Relaxed structures from a DFT study of a Si dangling bond (backed by three O) near the interface of SiO2 on Si(001) (model 2)

They can include metastable forms and reference structures, such as a clean host or a free molecule. Learned potentials proposed many of the starting structures, and made any amorphous part.

A reaction's end (H7O84Si167, net moment 1 μB), relaxed in HSE06:
258
Lattice="12.1738 0 0 0 12.1738 0 0.0833 -0.0539 29.9199" pbc="T T T"
H 12.099 8.159 0.076
Si 9.048 6.943 0.24
Si 7.027 10.74 0.56
Si 4.103 5.249 0.686
O 7.832 7.918 0.704
Si 0.926 0.401 0.841
O 8.602 5.564 0.955
Si 10.05 3.008 1.125
O 3.883 6.797 1.088
Si 11.145 7.747 1.118
H 3.504 1.222 1.196
Si 0.009 4.095 1.243
O 2.041 11.424 1.171
Si 4.893 1.748 1.258
Si 10.909 11.636 1.295
O 2.984 9.097 1.906
Si 7.308 8.842 1.968
Si 6.148 0.046 2.231
Si 1.127 2.334 2.31
Si 8.733 4.59 2.263
Si 4.738 3.757 2.386
Si 3.541 7.651 2.434
Si 9.92 1.146 2.507
Si 12.045 6.065 2.486
Si 10.99 9.646 2.491
Si 2.512 10.559 2.473
Si 5.584 8.004 3.528
Si 6.735 4.27 3.553
Si 9.027 9.187 3.639
Si 4.354 11.491 3.628
Si 7.927 0.658 3.652
Si 2.953 3.004 3.687
Si 1.792 6.674 3.715
Si 10.27 5.459 3.844
Si 0.635 10.217 3.844
Si 11.648 1.813 3.89
Si 6.128 6.125 4.906
Si 3.678 1.162 4.979
Si 7.307 2.475 5.002
Si 4.938 9.714 5.032
Si 8.491 10.994 5.03
Si 2.389 4.836 5.057
Si 9.636 7.351 5.058
Si 0.049 12.104 5.137
Si 10.972 3.654 5.17
Si 1.222 8.425 5.18
Si 4.29 5.476 6.31
Si 1.896 0.561 6.419
Si 5.486 1.828 6.354
Si 9.112 3.031 6.431
Si 7.854 6.701 6.412
Si 11.5 7.885 6.438
Si 3.103 9.091 6.41
Si 6.705 10.359 6.413
Si 10.337 11.537 6.408
Si 0.618 4.27 6.492
Si 6.097 0.012 7.739
Si 4.883 3.658 7.715
Si 3.681 7.267 7.745
Si 9.742 1.191 7.761
Si 1.254 2.396 7.769
Si 8.501 4.871 7.765
Si 12.143 6.088 7.819
Si 7.279 8.528 7.77
Si 10.939 9.726 7.781
Si 2.485 10.919 7.773
Si 7.925 0.581 9.105
Si 11.589 1.775 9.112
Si 3.071 3.036 9.111
Si 6.689 4.247 9.121
Si 1.835 6.714 9.116
Si 5.465 7.914 9.127
Si 9.11 9.116 9.12
Si 0.625 10.331 9.107
Si 4.295 11.571 9.114
Si 10.319 5.459 9.151
Si 2.446 4.873 10.446
Si 3.672 1.201 10.483
Si 7.293 2.386 10.454
Si 10.948 3.596 10.452
Si 6.103 6.098 10.467
Si 9.729 7.315 10.483
Si 1.23 8.535 10.497
Si 4.873 9.755 10.478
Si 8.531 10.943 10.479
Si 12.201 12.131 10.499
Si 9.123 2.954 11.796
Si 0.605 4.249 11.771
Si 4.277 5.483 11.801
Si 7.913 6.728 11.841
Si 11.549 7.938 11.839
Si 6.699 10.365 11.824
Si 1.865 0.562 11.86
Si 5.491 1.786 11.851
Si 3.049 9.189 11.851
Si 10.371 11.496 11.852
Si 1.253 2.44 13.114
Si 4.912 3.656 13.149
Si 8.507 4.818 13.07
Si 12.129 6.069 13.109
Si 3.694 7.339 13.119
Si 9.718 1.127 13.185
Si 7.356 8.603 13.2
Si 6.036 12.119 13.243
Si 10.988 9.719 13.306
Si 2.436 10.943 13.334
Si 11.604 1.788 14.418
Si 10.279 5.419 14.436
Si 1.807 6.746 14.35
Si 3.089 3.037 14.463
Si 6.748 4.258 14.501
Si 5.522 7.962 14.486
Si 7.881 0.5 14.563
Si 9.142 9.164 14.68
Si 0.606 10.343 14.748
Si 4.272 11.498 14.733
Si 2.562 4.988 15.642
Si 10.981 3.591 15.743
Si 7.407 2.422 15.807
Si 6.367 6.202 15.775
Si 9.41 7.107 15.834
Si 3.671 1.29 15.928
Si 12.158 0.146 15.986
Si 1.162 8.344 15.954
Si 4.861 9.564 16.098
Si 8.495 10.98 16.131
O 7.878 6.651 16.395
Si 0.633 4.477 16.888
Si 4.241 6.04 16.977
Si 9.348 2.602 17.139
Si 11.489 7.269 17.098
Si 10.109 0.279 17.209
Si 5.574 1.988 17.158
Si 1.801 0.917 17.311
Si 3.212 8.211 17.27
O 12.131 5.834 17.537
Si 6.75 9.962 17.517
O 5.376 3.363 18.002
O 5.975 0.854 18.239
H 2.176 11.968 18.205
Si 1.504 3.018 18.452
O 11.331 8.016 18.522
O 9.083 3.383 18.581
Si 4.317 4.409 18.635
O 2.954 3.589 18.941
O 2.985 8.471 18.881
Si 6.015 11.609 18.99
O 9.969 10.149 19.098
Si 7.281 8.414 19.345
O 8.831 7.872 19.424
Si 10.516 11.647 19.357
O 6.259 7.144 19.498
Si 10.258 8.634 19.528
O 4.547 11.339 19.623
O 0.562 3.031 19.765
O 12.082 11.689 19.824
O 4.906 4.934 20.044
Si 8.921 3.217 20.187
O 7.085 11.695 20.208
O 7.935 1.974 20.475
Si 2.935 8.291 20.492
O 9.66 0.04 20.611
Si 5.393 6.352 20.635
H 7.056 9.238 20.552
O 2.346 -0.006 20.782
O 10.373 2.92 20.81
Si 8.135 0.455 21.003
O 8.272 4.484 20.966
O 4.071 7.232 20.985
O 1.441 7.886 20.959
O 10.985 8.671 20.958
Si 3.665 11.236 20.965
Si 11.94 2.802 21.133
Si 0.768 12.119 21.139
O 3.245 9.703 21.192
O 0.225 1.359 21.683
Si 12.191 7.924 21.733
O 6.326 5.971 21.912
O 11.685 6.4 21.854
O 4.545 11.677 22.235
O 0.101 3.872 22.277
Si 7.358 4.767 22.289
O 0.612 11.036 22.3
O 6.601 3.396 22.728
H 10.136 1.044 22.882
H 9.901 1.738 22.991
Si 11.993 5.29 22.97
O 0.104 8.678 23.172
O 8.257 5.187 23.576
Si 12.212 10.249 23.568
O 4.982 1.554 23.718
O 1.136 5.777 23.743
Si 4.607 -0.007 23.765
O 10.711 10.798 23.84
O 10.807 5.264 24.047
Si 6.114 2.631 24.071
O 3.162 11.922 24.445
Si 9.41 4.786 24.648
O 5.721 11.387 24.62
O 7.324 1.854 24.831
O 9.527 3.182 24.842
O 8.206 10.618 24.789
O 0.975 10.516 24.863
O 5.465 3.734 25.043
O 3.232 5.233 25.026
O 5.616 6.341 24.974
O 6.311 8.871 24.973
Si 9.712 11.092 25.08
Si 1.648 5.403 25.211
O 9.619 0.518 25.363
Si 6.723 10.382 25.36
Si 8.795 1.908 25.512
Si 4.741 5.085 25.495
Si 2.388 10.991 25.503
O 0.983 3.978 25.64
Si 6.029 7.595 25.901
O 3.296 9.716 25.905
O 9.173 5.504 26.081
O 1.271 6.618 26.218
O 10.295 10.146 26.25
O 2.907 2.444 26.584
Si 1.378 2.909 26.797
O 7.347 7.258 26.77
O 0.445 1.562 26.851
O 4.819 7.89 26.927
O 2.136 11.764 26.895
O 6.657 10.542 26.989
O 8.676 2.22 27.088
O 4.734 5.12 27.111
H 3.62 2.639 27.197
Si 8.257 6.039 27.302
Si 3.716 8.993 27.299
O 12.012 8.498 27.525
Si 1.083 7.427 27.607
Si 11.121 9.867 27.596
Si 0.891 0.229 27.69
O 7.298 4.817 27.779
O 2.413 8.296 27.946
O 11.995 11.207 27.855
O 5.444 2.899 28.111
O 1.153 3.692 28.175
Si 5.768 4.493 28.164
O 5.489 0.278 28.3
O 4.422 10.032 28.334
Si 5.829 10.856 28.373
O 9.281 0.158 28.55
Si 8.84 1.712 28.595
O 9.13 6.594 28.552
O 0.911 6.277 28.751
O 10.006 9.79 28.792
Si 5.843 1.654 29.081
O 1.256 0.724 29.19
Si 1.299 4.79 29.325
O 7.43 1.78 29.376
O 9.838 2.657 29.44
O 5.469 5.118 29.612
Si 9.393 11.09 29.621
O 2.859 4.734 29.802

A reaction's end (H7O84Si167, net moment 1 μB), relaxed in HSE06:
258
Lattice="12.1738 0 0 0 12.1738 0 0.0833 -0.0539 29.9199" pbc="T T T"
H 12.1 8.159 0.075
Si 9.048 6.942 0.236
Si 7.028 10.74 0.558
Si 4.106 5.25 0.687
O 7.834 7.92 0.699
Si 0.929 0.402 0.84
O 8.6 5.566 0.955
Si 10.052 3.006 1.119
O 3.89 6.799 1.089
Si 11.145 7.746 1.115
H 3.514 1.223 1.184
Si 0.011 4.095 1.24
O 2.043 11.425 1.171
Si 4.902 1.75 1.253
Si 10.911 11.636 1.291
O 2.986 9.097 1.907
Si 7.309 8.842 1.966
Si 6.15 0.046 2.23
Si 1.128 2.334 2.309
Si 8.734 4.588 2.26
Si 4.74 3.757 2.385
Si 3.543 7.651 2.435
Si 9.922 1.146 2.505
Si 12.046 6.065 2.485
Si 10.992 9.646 2.489
Si 2.513 10.56 2.473
Si 5.587 8.005 3.528
Si 6.737 4.269 3.552
Si 9.028 9.187 3.638
Si 4.356 11.492 3.628
Si 7.929 0.658 3.651
Si 2.955 3.003 3.687
Si 1.793 6.674 3.714
Si 10.271 5.457 3.842
Si 0.636 10.216 3.843
Si 11.649 1.812 3.888
Si 6.13 6.125 4.906
Si 3.679 1.162 4.979
Si 7.308 2.474 5.002
Si 4.939 9.715 5.032
Si 8.492 10.992 5.03
Si 2.39 4.835 5.056
Si 9.636 7.35 5.057
Si 0.049 12.103 5.136
Si 10.973 3.653 5.17
Si 1.223 8.425 5.179
Si 4.29 5.476 6.311
Si 1.897 0.56 6.419
Si 5.486 1.827 6.354
Si 9.113 3.03 6.432
Si 7.855 6.7 6.412
Si 11.5 7.884 6.438
Si 3.104 9.09 6.41
Si 6.706 10.358 6.414
Si 10.337 11.536 6.408
Si 0.619 4.269 6.492
Si 6.097 0.011 7.741
Si 4.883 3.657 7.716
Si 3.681 7.266 7.746
Si 9.742 1.19 7.762
Si 1.254 2.395 7.77
Si 8.502 4.87 7.766
Si 12.143 6.087 7.819
Si 7.28 8.528 7.771
Si 10.94 9.725 7.782
Si 2.485 10.918 7.774
Si 7.925 0.58 9.107
Si 11.589 1.774 9.113
Si 3.07 3.034 9.112
Si 6.689 4.246 9.122
Si 1.835 6.712 9.118
Si 5.465 7.913 9.129
Si 9.11 9.116 9.121
Si 0.624 10.329 9.11
Si 4.294 11.57 9.117
Si 10.32 5.458 9.152
Si 2.445 4.872 10.448
Si 3.671 1.201 10.485
Si 7.292 2.385 10.456
Si 10.947 3.595 10.454
Si 6.103 6.097 10.469
Si 9.729 7.314 10.484
Si 1.229 8.533 10.499
Si 4.872 9.754 10.481
Si 8.53 10.942 10.482
Si 12.2 12.13 10.501
Si 9.122 2.953 11.799
Si 0.604 4.248 11.773
Si 4.276 5.481 11.803
Si 7.913 6.727 11.842
Si 11.548 7.936 11.842
Si 6.698 10.365 11.827
Si 1.863 0.561 11.863
Si 5.49 1.786 11.854
Si 3.047 9.187 11.854
Si 10.369 11.497 11.856
Si 1.25 2.439 13.118
Si 8.506 4.817 13.072
Si 12.127 6.067 13.112
Si 3.692 7.336 13.122
Si 9.716 1.127 13.19
Si 4.91 3.654 13.153
Si 7.355 8.601 13.202
Si 6.036 12.119 13.247
Si 10.986 9.719 13.309
Si 2.434 10.942 13.336
Si 11.601 1.788 14.425
Si 10.277 5.416 14.441
Si 1.805 6.742 14.354
Si 3.087 3.035 14.467
Si 6.747 4.258 14.504
Si 5.521 7.96 14.488
Si 7.878 0.503 14.571
Si 9.139 9.163 14.683
Si 4.271 11.497 14.734
Si 0.605 10.343 14.751
Si 2.556 4.983 15.649
Si 7.405 2.426 15.816
Si 10.975 3.589 15.752
Si 6.365 6.201 15.779
Si 9.407 7.106 15.837
Si 3.668 1.286 15.931
Si 12.156 0.144 15.992
Si 1.161 8.342 15.955
Si 4.861 9.562 16.097
Si 8.493 10.979 16.135
O 7.876 6.65 16.399
Si 0.626 4.475 16.9
Si 4.236 6.036 16.982
Si 11.488 7.271 17.1
Si 10.107 0.275 17.216
Si 5.568 1.987 17.162
Si 9.346 2.596 17.152
Si 1.799 0.917 17.316
Si 3.212 8.211 17.267
O 12.127 5.835 17.543
Si 6.748 9.962 17.52
O 5.353 3.354 18.014
O 5.984 0.852 18.236
H 2.172 11.969 18.21
Si 1.49 3.015 18.466
O 11.331 8.023 18.52
O 9.092 3.36 18.605
Si 4.302 4.409 18.645
O 2.991 8.48 18.878
O 2.934 3.6 18.963
Si 6.015 11.61 18.993
O 9.969 10.152 19.107
Si 7.282 8.412 19.343
O 8.833 7.873 19.424
Si 10.511 11.651 19.368
O 6.261 7.142 19.494
Si 10.259 8.636 19.531
O 4.542 11.351 19.621
O 0.539 2.996 19.773
O 12.075 11.703 19.835
O 4.9 4.937 20.049
Si 8.915 3.203 20.211
O 7.074 11.701 20.216
O 7.928 1.968 20.513
Si 2.939 8.299 20.488
O 9.651 0.031 20.624
Si 5.393 6.356 20.633
H 7.055 9.236 20.551
O 2.341 0.004 20.79
O 10.359 2.899 20.855
O 1.445 7.888 20.948
Si 8.132 0.446 21.006
O 8.267 4.483 20.969
O 4.075 7.242 20.982
O 10.987 8.668 20.96
Si 3.662 11.246 20.965
Si 11.931 2.788 21.155
O 3.243 9.712 21.189
Si 0.764 12.118 21.153
O 0.215 1.349 21.72
Si 12.199 7.918 21.726
O 11.697 6.392 21.839
O 6.326 5.978 21.911
O 4.546 11.683 22.234
O 0.109 3.87 22.281
Si 7.355 4.773 22.291
O 0.621 11.018 22.298
H 7.924 0.288 22.445
O 6.593 3.407 22.735
H 10.04 1.37 22.937
Si 11.998 5.291 22.966
O 0.118 8.661 23.17
O 8.255 5.198 23.575
Si 12.218 10.232 23.565
O 4.984 1.556 23.723
O 1.139 5.78 23.74
Si 4.607 -0.005 23.766
O 10.711 10.765 23.827
O 10.808 5.281 24.039
Si 6.111 2.638 24.076
O 3.162 11.92 24.443
Si 9.414 4.79 24.637
O 5.722 11.387 24.618
O 7.326 1.865 24.833
O 9.539 3.184 24.809
O 8.207 10.62 24.792
O 0.976 10.509 24.863
O 3.228 5.235 25.032
O 5.611 6.343 24.972
O 6.314 8.871 24.973
O 5.459 3.735 25.052
Si 9.718 11.091 25.061
Si 1.644 5.406 25.211
O 9.634 0.527 25.3
Si 6.723 10.382 25.361
Si 8.811 1.914 25.484
Si 4.737 5.089 25.499
Si 2.387 10.988 25.502
O 0.977 3.981 25.64
Si 6.031 7.594 25.9
O 3.299 9.716 25.905
O 9.175 5.493 26.078
O 1.265 6.622 26.215
O 10.299 10.168 26.249
O 2.906 2.447 26.573
Si 1.377 2.912 26.794
O 7.35 7.251 26.764
O 0.444 1.565 26.853
O 4.824 7.894 26.929
O 2.135 11.764 26.891
O 6.656 10.543 26.989
O 8.715 2.213 27.065
O 4.734 5.129 27.114
H 3.619 2.634 27.189
Si 8.259 6.032 27.297
Si 3.717 8.994 27.299
O 12.012 8.504 27.521
Si 1.081 7.43 27.605
Si 11.122 9.873 27.595
Si 0.893 0.231 27.691
O 7.298 4.81 27.776
O 2.413 8.296 27.944
O 11.999 11.21 27.863
O 5.435 2.901 28.106
O 1.16 3.694 28.174
Si 5.767 4.493 28.163
O 5.487 0.279 28.299
O 4.421 10.033 28.335
Si 5.827 10.857 28.373
O 9.284 0.155 28.543
O 9.13 6.588 28.548
Si 8.852 1.713 28.577
O 0.91 6.279 28.748
O 10.006 9.79 28.788
Si 5.846 1.657 29.073
O 1.264 0.727 29.189
O 7.436 1.789 29.345
Si 1.301 4.794 29.323
O 9.845 2.654 29.433
O 5.472 5.116 29.613
Si 9.394 11.09 29.617
O 2.86 4.74 29.803
